Relaxed crystal structures

KI (Fm-3m), relaxed in PBE:
{"group": "Fm-3m", "cell": {"a": 7.182}, "sites": [["K", "4a", 0, 0, 0], ["I", "4b", 0.5, 0.5, 0.5]]}

KI3 (R-3m), relaxed in PBE:
{"group": "R-3m", "cell": {"a": 5.729, "c": 26.549}, "sites": [["K", "3a", 0, 0, 0], ["I", "3b", 0, 0, 0.5], ["I", "6c", 0, 0, 0.3891]]}

KI3 (I-4m2), relaxed in PBE:
{"group": "I-4m2", "cell": {"a": 6.934, "c": 9.493}, "sites": [["K", "2a", 0, 0, 0], ["I", "2c", 0, 0.5, 0.25], ["I", "4f", 0, 0.5, -0.0645]]}

Cs3KTe (Pm-3m), relaxed in PBE:
{"group": "Pm-3m", "cell": {"a": 7.529}, "sites": [["K", "1a", 0, 0, 0], ["Te", "1b", 0.5, 0.5, 0.5], ["Cs", "3c", 0, 0.5, 0.5]]}

KI3 (C2/m), relaxed in PBE:
{"group": "C2/m", "cell": {"a": 18.28, "b": 5.351, "c": 19.536, "beta": 88.63}, "sites": [["K", "4i", 0.6254, 0, 0.1163], ["K", "4i", 0.2084, 0, 0.3724], ["I", "2a", 0, 0, 0], ["I", "2d", 0, 0.5, 0.5], ["I", "4i", 0.1621, 0, 0.0002], ["I", "4i", 0.0778, 0, 0.233], ["I", "4i", 0.7558, 0, 0.2567], ["I", "4i", 0.6609, 0, 0.488], ["I", "4i", 0.9169, 0, 0.2451]]}

KI3 (P-1), relaxed in PBE:
{"group": "P-1", "cell": {"a": 7.994, "b": 12.653, "c": 13.191, "alpha": 112.54, "beta": 93.18, "gamma": 79.68}, "sites": [["K", "1b", 0, 0, 0.5], ["K", "2i", 0.7016, 0.4149, 0.8431], ["K", "2i", 0.6778, 0.3078, 0.3316], ["I", "1f", 0.5, 0, 0.5], ["I", "2i", 0.6213, 0.2243, 0.559], ["I", "2i", 0.2198, 0.4399, 0.8507], ["I", "2i", 0.3621, 0.6649, 0.9278], ["I", "2i", 1.0954, 0.2206, 0.7876], ["I", "2i", 0.1421, 0.2659, 0.3159], ["I", "2i", 0.2685, 0.4929, 0.3832], ["I", "2i", 1.0042, 0.049, 0.2456]]}

KI3 (C2/m), relaxed in PBE:
{"group": "C2/m", "cell": {"a": 18.245, "b": 12.882, "c": 7.505, "beta": 112.06}, "sites": [["K", "2a", 0, 0, 0], ["K", "4e", 0.25, 0.25, 0], ["I", "2c", 0, 0, 0.5], ["I", "4f", 0.25, 0.25, 0.5], ["I", "4i", 0.1582, 0, 0.8116], ["I", "8j", 0.406, 0.241, 0.8287]]}
